Relaxed structures from a DFT study of interstitial H in amorphous In-Ga-Zn oxide (In:Ga:Zn = 3:2:1)

They can include metastable forms and reference structures, such as a clean host or a free molecule. Learned potentials proposed many of the starting structures, and made any amorphous part.

A periodic cell (Ga24HIn36O102Zn12, charge +1), relaxed in r2SCAN:
175
Lattice="12.9878 0 0 0 12.9878 0 0 0 12.9878" pbc="T T T"
O 10.179 11.49 0.128
In 0.314 4.394 0.194
O 0.637 11.92 0.172
Ga 10.3 0.338 0.494
O 8.978 9.196 0.454
O 0.725 2.379 0.798
O 12.328 9.515 0.759
In 2.657 11.918 0.822
O 2.896 5.824 0.921
Ga 0.403 8.054 0.952
O 5.523 0.677 1.141
Ga 4.214 4.509 1.081
In 7.459 1.526 1.25
O 5.628 5.604 1.43
O 10.548 6.747 1.355
O 6.575 8.137 1.404
O 7.566 3.638 1.501
O 0.119 6.247 1.467
O 11.643 4.003 1.558
In 5.967 10.165 1.603
Ga 12.487 11.23 1.587
In 8.622 7.505 1.65
O 9.586 1.492 1.84
Zn 9.356 10.509 1.832
O 3.959 10.787 1.941
O 11.7 12.975 1.945
O 7.643 11.326 2.129
In 11.892 2.104 2.292
In 2.089 2.454 2.344
Ga 11.54 5.624 2.401
O 1.558 8.33 2.356
O 2.793 0.427 2.524
O 4.056 3.223 2.464
In 1.938 6.327 2.786
O 10.966 10.628 2.84
O 0.911 10.992 2.832
In 5.584 7.138 3.017
In 4.843 0.731 3.08
O 1.493 4.32 3.094
Ga 7.341 4.471 3.099
O 7.642 6.28 3.203
O 8.895 8.48 3.511
O 6.963 1.249 3.579
O 0.564 1.718 3.628
O 5.367 9.271 3.619
Zn 9.135 1.727 3.715
Ga 0.89 9.334 3.836
Ga 3.87 10.486 3.771
Zn 10.87 12.336 3.757
O 3.843 6.34 3.859
O 12.363 8.166 4.026
In 1.332 12.712 4.029
Zn 4.078 4.337 4.128
O 5.384 11.887 4.097
In 7.466 12.023 4.067
O 8.54 3.538 4.194
O 11.076 5.507 4.19
O 10.997 2.481 4.271
O 5.997 4.323 4.416
In 10.631 9.161 4.371
O 2.709 9.144 4.561
O 9.235 12.957 4.569
Ga 8.231 7.254 4.824
Ga 10.156 4.047 4.932
O 12.386 12.65 4.918
Zn 1.158 4.356 4.983
O 1.223 6.333 4.982
O 3.002 11.745 4.964
O 4.645 1.365 5.113
O 6.384 7.569 5.327
In 6.612 2.492 5.413
Zn 12.314 6.755 5.359
Ga 6.078 9.401 5.396
O 0.433 10.175 5.546
O 7.566 10.449 5.478
In 12.454 1.716 5.646
O 2.948 3.646 5.597
In 2.959 7.27 5.681
O 10.553 10.714 5.739
Ga 3.099 1.844 5.948
O 8.18 5.717 5.947
O 1.543 0.876 5.976
Zn 4.8 12.277 6.011
O 9.434 8.069 6.083
O 0.037 3.652 6.328
Ga 12.172 11.356 6.27
In 2.291 10.358 6.439
Zn 9.217 0.292 6.514
In 6.146 5.642 6.492
O 4.803 10.188 6.468
O 8.216 1.954 6.647
O 10.268 3.857 6.789
O 4.097 5.964 6.8
O 11.043 0.751 6.915
In 9.023 9.933 7.012
O 5.692 3.518 7.053
O 11.506 6.343 7.072
O 2.451 8.479 7.274
Ga 11.877 4.581 7.42
O 5.824 0.042 7.473
In 9.398 6.312 7.534
In 3.615 4.133 7.657
O 3.302 1.803 7.807
O 0.066 11.8 7.811
O 8.799 11.931 7.854
Ga 8.903 2.989 8.04
In 1.639 0.298 8.059
O 2.938 11.59 8.103
Zn 4.412 9.981 8.332
O 0.08 1.697 8.437
O 7.351 9.666 8.423
O 10.664 10.047 8.492
In 5.344 1.776 8.615
O 6.164 6.262 8.604
Ga 11.358 0.96 8.673
O 8.565 4.698 8.66
In 6.806 11.745 8.765
O 2.04 4.193 9.046
Zn 1.814 8.191 9.039
H 2.036 10.617 9.089
O 12.128 4.371 9.231
O 9.345 7.59 9.172
O 7.296 2.415 9.265
O 10.087 2.134 9.371
Ga 0.574 3.187 9.367
O 0.151 7.365 9.439
O 4.708 3.724 9.507
Ga 9.714 11.418 9.476
In 11.352 8.386 9.554
O 3.904 8.587 9.583
O 1.371 10.072 9.584
Ga 12.813 11.379 9.646
In 6.729 4.494 9.662
Ga 5.054 7.162 9.718
Ga 8.008 8.67 9.846
O 11.222 12.488 9.8
O 5.083 11.061 9.852
O 1.184 12.74 10.214
O 8.122 12.437 10.313
O 4.749 0.849 10.411
Zn 12.914 5.853 10.534
In 3.339 12.319 10.548
O 9.067 10.029 10.743
In 3.172 4.321 10.846
O 6.475 8.068 10.787
O 3.891 6.262 10.882
O 12.235 10.088 10.884
In 8.142 1.524 10.963
O 0.27 2.744 11.121
In 11.032 3.074 11.169
In 4.786 9.634 11.432
O 10.949 7.642 11.54
O 6.427 5.066 11.632
O 9.05 3.339 11.707
O 1.456 5.341 11.694
Zn 1.154 9.93 11.686
O 11.581 5.011 11.9
O 3.006 10.743 11.939
In 0.587 0.878 12.158
In 8.114 11.32 12.242
O 6.697 2.396 12.3
In 10.748 9.565 12.345
O 2.851 0.534 12.416
O 11.407 1.311 12.364
In 4.745 1.598 12.387
Ga 2.867 6.954 12.383
O 1.412 8.107 12.382
Ga 10.313 6.237 12.529
O 3.771 3.437 12.629
O 6.193 10.689 12.595
Ga 7.7 4.187 12.694
In 6.163 6.873 12.678
O 4.379 8.052 12.74
O 8.473 0.378 12.755
O 8.475 6.039 12.908

A periodic cell (Ga24HIn36O102Zn12, charge +1), relaxed in HSE06:
175
Lattice="12.9878 0 0 0 12.9878 0 0 0 12.9878" pbc="T T T"
O 10.129 11.494 0.123
In 0.296 4.381 0.167
O 0.651 11.974 0.238
Ga 10.268 0.337 0.507
O 9.026 9.151 0.482
O 0.753 2.385 0.789
O 12.345 9.528 0.763
In 2.672 11.936 0.82
O 2.889 5.855 0.901
Ga 0.407 8.053 0.956
Ga 4.203 4.537 1.061
O 5.518 0.728 1.157
In 7.448 1.553 1.241
O 5.608 5.644 1.383
O 0.111 6.239 1.444
O 10.531 6.686 1.363
O 6.598 8.139 1.409
O 7.545 3.657 1.504
O 11.66 3.962 1.539
In 5.977 10.149 1.593
Ga 12.495 11.234 1.617
In 8.634 7.485 1.673
O 9.533 1.47 1.839
Zn 9.346 10.503 1.821
O 3.977 10.805 1.928
O 11.667 12.97 1.962
O 7.631 11.301 2.149
In 11.921 2.079 2.283
In 2.096 2.456 2.345
O 4.027 3.272 2.443
Ga 11.555 5.58 2.381
O 1.535 8.304 2.378
O 2.813 0.435 2.533
In 1.931 6.304 2.772
O 10.951 10.623 2.848
O 0.897 10.982 2.87
In 5.585 7.133 2.993
In 4.857 0.698 3.094
O 1.463 4.313 3.079
Ga 7.369 4.46 3.125
O 7.614 6.276 3.214
O 8.908 8.442 3.529
O 6.96 1.242 3.609
O 0.58 1.689 3.613
O 5.366 9.265 3.605
Zn 9.126 1.714 3.715
O 3.847 6.334 3.829
Ga 3.877 10.479 3.751
Zn 10.879 12.321 3.788
Ga 0.891 9.322 3.859
In 1.35 12.704 4.033
Zn 4.099 4.335 4.131
O 12.355 8.189 4.067
O 5.401 11.877 4.104
In 7.475 12.015 4.067
O 11.018 2.438 4.247
O 8.585 3.544 4.187
O 11.127 5.46 4.17
O 6.016 4.282 4.419
In 10.618 9.161 4.374
O 2.726 9.128 4.549
O 9.232 12.944 4.579
Ga 8.202 7.263 4.847
Ga 10.209 4.01 4.915
O 3.013 11.728 4.939
O 12.408 12.628 4.937
Zn 1.171 4.348 4.979
O 1.235 6.326 4.971
O 4.641 1.347 5.115
Zn 12.319 6.736 5.345
O 6.363 7.58 5.333
In 6.597 2.473 5.431
Ga 6.072 9.409 5.384
O 7.565 10.446 5.476
In 12.467 1.693 5.634
O 2.951 3.627 5.591
O 0.479 10.156 5.586
In 2.969 7.248 5.654
O 10.583 10.688 5.757
O 1.554 0.864 5.974
Ga 3.104 1.834 5.955
O 8.147 5.741 5.973
Zn 4.818 12.275 6.012
O 9.408 8.079 6.103
O 0.011 3.635 6.291
Ga 12.207 11.323 6.276
In 2.352 10.332 6.416
Zn 9.227 0.311 6.519
In 6.137 5.642 6.508
O 4.809 10.197 6.47
O 8.2 1.961 6.66
O 10.262 3.853 6.773
O 4.091 5.924 6.753
O 11.041 0.806 6.914
O 11.487 6.319 7.048
In 9.024 9.944 7.013
O 5.676 3.51 7.053
O 2.492 8.451 7.255
Ga 11.872 4.564 7.401
O 5.818 0.051 7.497
In 9.398 6.319 7.531
In 3.617 4.12 7.655
O 3.304 1.784 7.807
O 0.033 11.824 7.832
O 8.805 11.935 7.85
Ga 8.908 3 8.036
In 1.636 0.278 8.051
O 2.912 11.567 8.082
Zn 4.418 10.013 8.348
O 0.103 1.685 8.443
O 7.364 9.696 8.437
O 10.646 10.044 8.512
In 5.332 1.784 8.632
O 8.548 4.705 8.643
O 6.119 6.256 8.608
Ga 11.37 0.976 8.669
In 6.818 11.762 8.762
O 2.052 4.159 9.044
Zn 1.733 8.199 8.956
H 2.019 10.615 9.074
O 12.157 4.373 9.198
O 9.338 7.591 9.173
O 7.282 2.428 9.275
O 10.103 2.158 9.368
Ga 0.574 3.176 9.376
O 0.099 7.378 9.441
O 4.701 3.742 9.503
Ga 9.715 11.43 9.472
In 11.319 8.4 9.582
O 3.943 8.621 9.598
O 1.358 10.067 9.562
In 6.72 4.503 9.652
Ga 5.059 7.184 9.74
Ga 12.804 11.396 9.659
Ga 8.019 8.689 9.848
O 11.214 12.506 9.798
O 5.087 11.112 9.859
O 1.196 12.731 10.224
O 8.117 12.461 10.299
O 4.724 0.882 10.429
Zn 12.9 5.831 10.505
In 3.336 12.348 10.574
In 3.17 4.357 10.837
O 6.497 8.075 10.785
O 9.066 10.05 10.752
O 3.876 6.293 10.898
O 12.24 10.106 10.899
In 8.108 1.543 10.968
O 0.212 2.703 11.11
In 11.008 3.047 11.2
In 4.803 9.668 11.415
O 6.447 5.092 11.61
O 10.934 7.66 11.556
Zn 1.183 9.895 11.64
O 9.034 3.328 11.719
O 1.415 5.283 11.663
O 11.544 4.999 11.886
O 3.011 10.758 11.935
In 0.579 0.881 12.181
In 8.107 11.356 12.211
O 6.68 2.414 12.306
O 2.859 0.542 12.428
O 11.399 1.307 12.409
In 4.732 1.629 12.398
Ga 2.925 7.014 12.409
O 1.437 8.107 12.399
In 10.756 9.579 12.365
Ga 10.302 6.242 12.526
O 3.781 3.468 12.605
O 6.22 10.682 12.595
O 8.448 0.395 12.739
Ga 7.688 4.2 12.694
In 6.207 6.896 12.67
O 4.432 8.095 12.73
O 8.464 6.05 12.909

A periodic cell (Ga24HIn36O102Zn12, charge -1), relaxed in r2SCAN:
175
Lattice="12.9878 0 0 0 12.9878 0 0 0 12.9878" pbc="T T T"
O 10.223 11.471 0.148
In 0.269 4.414 0.209
O 0.665 11.833 0.162
O 9.003 9.207 0.41
Ga 10.282 0.311 0.527
O 0.66 2.42 0.837
O 12.319 9.492 0.794
In 2.725 11.94 0.801
O 2.871 5.824 0.958
Ga 0.412 8.055 0.981
Ga 4.208 4.504 1.079
O 5.441 0.64 1.191
In 7.385 1.456 1.22
O 5.621 5.62 1.361
O 10.58 6.808 1.371
O 6.599 8.13 1.383
O 7.491 3.576 1.494
O 0.112 6.25 1.473
O 11.56 4.027 1.568
In 8.613 7.499 1.6
In 5.919 10.138 1.567
Ga 12.489 11.219 1.597
O 9.542 1.472 1.837
Zn 9.322 10.5 1.827
O 3.971 10.861 2.04
O 11.706 12.973 1.968
O 7.602 11.279 2.182
In 11.872 2.121 2.294
In 2.074 2.478 2.351
Ga 11.529 5.647 2.423
O 1.569 8.324 2.386
O 3.995 3.317 2.517
O 2.777 0.454 2.593
In 1.932 6.318 2.824
O 10.938 10.627 2.832
O 0.865 10.975 2.886
In 5.592 7.131 2.961
O 1.369 4.339 3.102
Ga 7.337 4.431 3.099
In 4.822 0.641 3.151
O 7.643 6.242 3.17
O 8.918 8.437 3.477
O 6.945 1.212 3.606
O 0.532 1.72 3.621
O 5.359 9.254 3.619
Zn 9.096 1.709 3.707
O 3.848 6.384 3.827
Zn 10.872 12.316 3.784
Ga 0.894 9.326 3.878
Ga 3.876 10.493 3.873
O 12.361 8.135 3.993
In 1.328 12.723 4.03
In 7.433 12.014 4.106
O 8.56 3.53 4.169
Zn 4.102 4.411 4.194
O 11.072 5.506 4.213
O 10.976 2.462 4.287
In 10.639 9.151 4.343
O 5.35 11.867 4.279
O 6.02 4.288 4.431
O 2.689 9.162 4.621
O 9.226 12.95 4.571
Ga 8.262 7.218 4.786
Ga 10.149 4.037 4.947
O 12.404 12.617 4.94
Zn 1.155 4.394 5.003
O 2.926 11.72 5.026
O 4.631 1.421 5.113
O 1.255 6.38 5.053
O 6.443 7.549 5.317
Zn 12.322 6.77 5.368
Ga 6.13 9.378 5.362
O 7.631 10.4 5.446
In 6.561 2.453 5.467
In 12.446 1.708 5.638
O 2.928 3.704 5.612
O 0.362 10.064 5.613
In 2.99 7.365 5.715
O 10.541 10.72 5.697
Ga 3.094 1.906 5.931
O 8.228 5.695 5.935
O 1.529 0.954 5.963
O 9.476 8.038 6.048
O 0.013 3.657 6.304
Ga 12.144 11.337 6.303
Zn 4.647 12.205 6.261
Zn 9.213 0.289 6.512
In 6.205 5.635 6.517
O 4.912 10.119 6.505
O 8.238 1.969 6.636
O 4.155 5.926 6.591
In 2.125 10.493 6.621
O 10.268 3.858 6.81
O 11.069 0.656 6.916
In 9.052 9.894 6.993
O 5.704 3.554 7.104
O 11.533 6.346 7.079
Ga 11.888 4.578 7.419
O 2.628 8.628 7.394
O 5.903 0.095 7.482
In 9.434 6.311 7.526
In 3.614 4.198 7.699
O 3.319 1.905 7.778
O 0.239 11.708 7.762
O 8.826 11.908 7.838
O 3.116 11.939 7.863
In 1.641 0.449 8.059
Ga 8.866 2.99 8.062
Zn 4.47 9.564 8.26
O 0.013 1.751 8.396
O 7.441 9.614 8.426
O 10.725 10.033 8.396
O 8.51 4.714 8.635
Ga 11.332 0.959 8.676
In 5.279 1.736 8.702
O 6.01 6.259 8.665
In 6.819 11.681 8.712
H 3.111 6.101 8.819
O 2.046 4.034 9.122
O 12.135 4.429 9.228
O 9.404 7.575 9.173
Zn 1.822 8.441 9.182
O 7.269 2.404 9.28
O 10.077 2.139 9.372
Ga 0.51 3.18 9.423
O 0.212 7.433 9.418
Ga 9.791 11.389 9.427
Ga 4.413 6.737 9.473
In 11.392 8.416 9.542
O 4.682 3.71 9.577
In 6.689 4.5 9.666
O 5.097 10.868 9.657
Ga 0.016 11.38 9.656
O 11.304 12.449 9.739
O 3.903 8.475 9.762
O 1.651 10.305 9.762
Ga 8.062 8.643 9.89
In 3.254 11.956 10.18
O 1.194 12.872 10.183
O 8.115 12.388 10.29
O 4.544 0.674 10.377
Zn 12.931 5.894 10.501
O 9.204 10.036 10.704
O 12.28 10.076 10.829
In 3.121 4.303 10.934
In 8.068 1.45 10.974
O 6.695 8.226 11.022
O 0.178 2.711 11.148
In 10.996 3.018 11.242
O 4.073 6.16 11.265
In 4.946 9.59 11.388
O 11.017 7.634 11.541
O 6.532 5.011 11.646
O 1.391 5.311 11.683
Zn 1.278 9.979 11.731
O 9.019 3.214 11.772
O 11.556 4.984 11.893
O 3.187 10.807 11.987
In 0.607 0.866 12.192
In 8.163 11.246 12.21
In 4.639 1.473 12.35
O 6.597 2.247 12.272
In 10.811 9.573 12.325
O 11.405 1.257 12.402
O 1.456 8.134 12.428
Ga 2.96 7.063 12.54
O 2.716 0.664 12.618
Ga 10.368 6.249 12.55
In 6.1 6.857 12.567
O 6.209 10.784 12.599
O 3.76 3.386 12.673
Ga 7.763 4.191 12.737
O 8.465 0.308 12.766
O 8.563 5.974 12.942
O 4.418 8.188 12.877

A periodic cell (Ga24HIn36O102Zn12, charge -1), relaxed in HSE06:
175
Lattice="12.9878 0 0 0 12.9878 0 0 0 12.9878" pbc="T T T"
O 10.177 11.48 0.148
In 0.251 4.403 0.19
O 0.655 11.928 0.26
O 9.048 9.17 0.437
Ga 10.243 0.317 0.546
O 0.7 2.434 0.835
O 12.34 9.513 0.799
In 2.72 11.936 0.781
O 2.866 5.834 0.948
Ga 0.412 8.058 0.995
Ga 4.207 4.517 1.059
O 5.452 0.683 1.211
In 7.373 1.487 1.173
O 5.597 5.66 1.309
O 10.565 6.753 1.385
O 6.616 8.137 1.376
O 7.461 3.603 1.487
O 0.106 6.241 1.46
O 11.577 3.984 1.558
In 8.619 7.488 1.62
In 5.935 10.135 1.555
Ga 12.486 11.233 1.637
O 9.424 1.417 1.841
Zn 9.315 10.505 1.812
O 3.977 10.855 2.002
O 11.651 12.985 2.006
O 7.594 11.264 2.194
In 11.928 2.098 2.286
In 2.096 2.475 2.355
Ga 11.544 5.604 2.408
O 1.549 8.297 2.413
O 3.989 3.347 2.501
O 2.802 0.459 2.607
In 1.932 6.294 2.813
O 10.922 10.629 2.842
In 5.587 7.131 2.925
O 0.846 10.968 2.931
O 1.371 4.327 3.1
Ga 7.358 4.421 3.123
In 4.838 0.633 3.164
O 7.597 6.245 3.184
O 8.921 8.399 3.496
O 0.561 1.696 3.614
O 5.362 9.249 3.596
O 6.928 1.21 3.687
Zn 9.076 1.705 3.711
O 3.859 6.376 3.804
Ga 3.887 10.493 3.833
Zn 10.874 12.309 3.825
Ga 0.903 9.32 3.905
O 12.357 8.174 4.048
In 1.345 12.72 4.037
O 8.63 3.561 4.133
In 7.442 12.02 4.099
Zn 4.125 4.404 4.196
O 11.14 5.468 4.199
O 11.004 2.421 4.254
In 10.617 9.149 4.34
O 5.364 11.852 4.252
O 6.04 4.235 4.439
O 2.719 9.154 4.605
O 9.222 12.943 4.588
Ga 8.219 7.23 4.814
Ga 10.217 4.004 4.923
Zn 1.171 4.388 5.005
O 1.27 6.375 5.039
O 2.948 11.714 4.993
O 12.424 12.601 4.967
O 4.61 1.371 5.143
O 6.415 7.574 5.34
Ga 6.122 9.399 5.343
Zn 12.333 6.76 5.365
O 7.628 10.41 5.442
In 6.525 2.422 5.505
In 12.454 1.691 5.632
O 2.936 3.688 5.612
In 3.008 7.341 5.681
O 0.442 10.055 5.665
O 10.585 10.688 5.717
O 1.527 0.947 5.968
Ga 3.085 1.899 5.951
O 8.184 5.725 5.967
O 9.447 8.05 6.064
Zn 4.671 12.235 6.232
O 12.975 3.649 6.272
Ga 12.196 11.294 6.305
Zn 9.215 0.314 6.519
In 6.187 5.634 6.537
O 4.91 10.143 6.497
O 8.221 1.988 6.646
O 4.145 5.902 6.58
In 2.238 10.462 6.581
O 10.262 3.869 6.79
O 11.045 0.76 6.92
In 9.054 9.908 6.99
O 5.678 3.552 7.107
O 11.515 6.333 7.065
Ga 11.883 4.571 7.405
O 2.678 8.592 7.358
O 5.896 0.106 7.506
In 9.428 6.321 7.527
In 3.613 4.184 7.705
O 3.309 1.893 7.791
O 0.178 11.759 7.796
O 8.831 11.91 7.828
O 3.095 11.935 7.854
In 1.619 0.426 8.055
Ga 8.877 3.006 8.055
Zn 4.527 9.558 8.262
O 0.03 1.746 8.416
O 7.449 9.637 8.432
O 10.702 10.026 8.424
O 8.503 4.72 8.629
Ga 11.339 0.977 8.681
In 5.257 1.735 8.727
O 5.986 6.244 8.666
In 6.825 11.694 8.705
H 3.091 6.1 8.819
O 2.056 4.012 9.131
Zn 1.81 8.427 9.099
O 12.168 4.439 9.2
O 9.404 7.577 9.181
O 7.251 2.414 9.277
O 10.085 2.165 9.382
Ga 0.511 3.177 9.439
O 0.188 7.454 9.423
Ga 9.786 11.401 9.422
Ga 4.399 6.736 9.474
O 4.679 3.715 9.579
In 11.378 8.429 9.567
In 6.684 4.498 9.659
O 3.927 8.48 9.749
O 1.635 10.285 9.711
O 5.102 10.885 9.656
Ga 0.003 11.391 9.664
O 11.281 12.47 9.748
Ga 8.077 8.663 9.889
In 3.246 11.95 10.161
O 1.199 12.851 10.2
O 8.098 12.407 10.265
O 4.519 0.67 10.384
Zn 12.933 5.883 10.472
O 9.199 10.06 10.717
O 12.289 10.091 10.85
In 3.122 4.315 10.93
In 8.042 1.47 10.958
O 6.705 8.243 11.011
O 0.127 2.673 11.142
In 10.97 2.998 11.284
O 4.049 6.169 11.263
In 4.96 9.603 11.371
O 6.552 5.036 11.626
O 11.014 7.655 11.558
Zn 1.313 9.881 11.639
O 1.358 5.249 11.658
O 8.996 3.213 11.788
O 11.525 4.974 11.891
O 3.161 10.799 11.958
In 0.612 0.875 12.217
O 6.568 2.241 12.25
In 8.155 11.286 12.175
In 10.819 9.591 12.347
In 4.625 1.478 12.351
O 11.4 1.285 12.484
Ga 10.364 6.261 12.549
O 1.472 8.109 12.452
O 2.725 0.663 12.629
In 6.135 6.882 12.551
Ga 3.001 7.086 12.562
O 6.229 10.775 12.593
O 8.455 0.327 12.715
O 3.77 3.397 12.654
Ga 7.764 4.226 12.74
O 8.556 5.998 12.938
O 4.45 8.208 12.855

A periodic cell (Ga24HIn36O102Zn12, charge +1), relaxed in r2SCAN:
175
Lattice="12.9878 0 0 0 12.9878 0 0 0 12.9878" pbc="T T T"
O 10.23 11.486 0.123
O 0.587 11.936 0.132
In 0.282 4.424 0.188
O 8.991 9.21 0.402
Ga 10.29 0.343 0.487
O 12.352 9.512 0.723
O 0.702 2.425 0.809
In 2.579 11.894 0.91
O 2.913 5.816 0.954
Ga 0.407 8.045 0.96
Ga 4.225 4.489 1.088
O 5.495 0.643 1.157
In 7.425 1.495 1.229
O 10.583 6.794 1.336
O 5.637 5.594 1.445
O 6.594 8.137 1.409
O 7.536 3.611 1.481
O 0.136 6.246 1.492
In 5.907 10.15 1.537
Ga 12.446 11.243 1.545
O 11.612 4.033 1.568
In 8.644 7.523 1.634
O 9.55 1.491 1.824
Zn 9.338 10.503 1.814
O 11.69 0.02 1.933
O 3.96 10.828 2.004
O 7.602 11.289 2.106
In 11.87 2.133 2.296
In 2.078 2.499 2.35
Ga 11.533 5.658 2.412
O 1.573 8.35 2.352
O 2.773 0.465 2.534
O 4.054 3.232 2.486
In 1.961 6.357 2.818
O 10.961 10.639 2.808
O 0.91 11.017 2.769
In 5.606 7.135 3.033
In 4.822 0.702 3.103
O 1.52 4.36 3.148
Ga 7.328 4.465 3.077
O 7.675 6.268 3.181
O 8.941 8.47 3.497
O 6.939 1.239 3.578
O 0.548 1.759 3.617
O 5.351 9.259 3.606
Zn 9.103 1.725 3.701
Zn 10.853 12.35 3.727
Ga 0.869 9.353 3.814
Ga 3.862 10.475 3.826
O 3.853 6.379 3.9
O 12.351 8.145 3.97
In 7.442 12.02 4.042
In 1.315 12.744 3.997
Zn 4.075 4.372 4.128
O 8.522 3.534 4.18
O 11.052 5.516 4.196
O 5.36 11.885 4.176
O 10.97 2.476 4.276
O 5.998 4.335 4.414
In 10.659 9.195 4.373
O 9.218 12.957 4.547
O 2.656 9.158 4.609
Ga 8.279 7.23 4.8
Ga 10.129 4.05 4.931
O 2.926 11.729 4.938
O 12.387 12.681 4.865
Zn 1.182 4.415 5.032
O 4.631 1.384 5.125
O 1.23 6.393 5.052
O 6.427 7.552 5.295
Ga 6.122 9.391 5.342
In 6.6 2.488 5.427
Zn 12.293 6.773 5.352
O 7.611 10.426 5.419
O 0.306 10.178 5.49
In 12.444 1.736 5.63
O 2.973 3.711 5.627
In 2.955 7.348 5.744
O 10.523 10.763 5.714
Ga 3.094 1.901 5.94
O 8.208 5.697 5.94
O 1.531 0.939 5.97
O 9.451 8.059 6.073
Zn 4.736 12.277 6.073
O 0.032 3.667 6.317
Ga 12.113 11.466 6.281
Zn 9.226 0.245 6.502
In 6.156 5.646 6.478
O 4.888 10.146 6.459
In 2.095 10.469 6.473
O 8.25 1.929 6.616
O 10.292 3.801 6.781
O 11.126 0.529 6.914
O 4.107 6.044 6.857
In 9.008 9.92 6.982
O 5.717 3.56 7.064
O 11.493 6.345 7.069
Ga 11.872 4.585 7.413
O 2.582 8.678 7.373
O 5.855 0.064 7.491
In 9.393 6.303 7.54
O 3.155 11.994 7.649
In 3.648 4.174 7.687
O 0.307 11.688 7.726
O 3.294 1.898 7.803
O 8.774 11.901 7.853
Ga 8.903 2.959 8.02
In 1.624 0.464 8.074
Zn 4.45 9.495 8.171
H 3.79 11.703 8.343
O 0.01 1.786 8.393
O 7.327 9.618 8.428
O 10.656 10.011 8.411
O 6.193 6.203 8.626
Ga 11.352 0.934 8.674
In 5.294 1.725 8.679
O 8.591 4.658 8.661
In 6.749 11.68 8.756
O 2.049 4.207 9.069
O 12.125 4.439 9.232
O 9.362 7.562 9.18
Zn 1.821 8.479 9.165
O 10.085 2.102 9.343
O 7.281 2.362 9.252
Ga 0.551 3.242 9.378
O 0.224 7.449 9.405
Ga 9.758 11.382 9.428
O 4.712 3.685 9.543
In 11.372 8.387 9.508
O 4.839 10.984 9.597
Ga 0.028 11.352 9.626
In 6.756 4.425 9.664
O 3.947 8.423 9.663
O 11.314 12.409 9.717
Ga 5.121 7.029 9.824
Ga 8.031 8.644 9.847
O 1.684 10.346 9.78
O 1.175 12.911 10.154
O 8.082 12.383 10.3
O 4.614 0.728 10.42
Zn 12.966 5.928 10.515
O 9.115 10.012 10.707
In 3.151 12.199 10.666
O 6.515 8.04 10.809
O 12.27 10.051 10.792
In 3.158 4.278 10.884
In 8.109 1.466 10.959
O 3.996 6.162 11.037
O 0.24 2.763 11.117
In 11.012 3.088 11.153
In 4.771 9.627 11.363
O 10.988 7.639 11.511
O 6.476 5.054 11.627
O 9.024 3.292 11.683
O 1.455 5.341 11.696
Zn 1.195 9.869 11.683
O 11.577 5.018 11.887
O 3.069 10.7 12.13
In 0.558 0.919 12.188
In 8.142 11.269 12.226
O 11.38 1.322 12.343
O 6.655 2.332 12.274
In 10.791 9.572 12.297
In 4.697 1.522 12.386
Ga 2.914 6.952 12.435
O 1.43 8.063 12.396
O 2.776 0.508 12.475
Ga 10.332 6.256 12.519
O 6.192 10.669 12.513
O 3.761 3.389 12.661
Ga 7.724 4.176 12.693
In 6.172 6.856 12.701
O 8.466 0.331 12.75
O 4.411 8.079 12.756
O 8.506 6.023 12.922
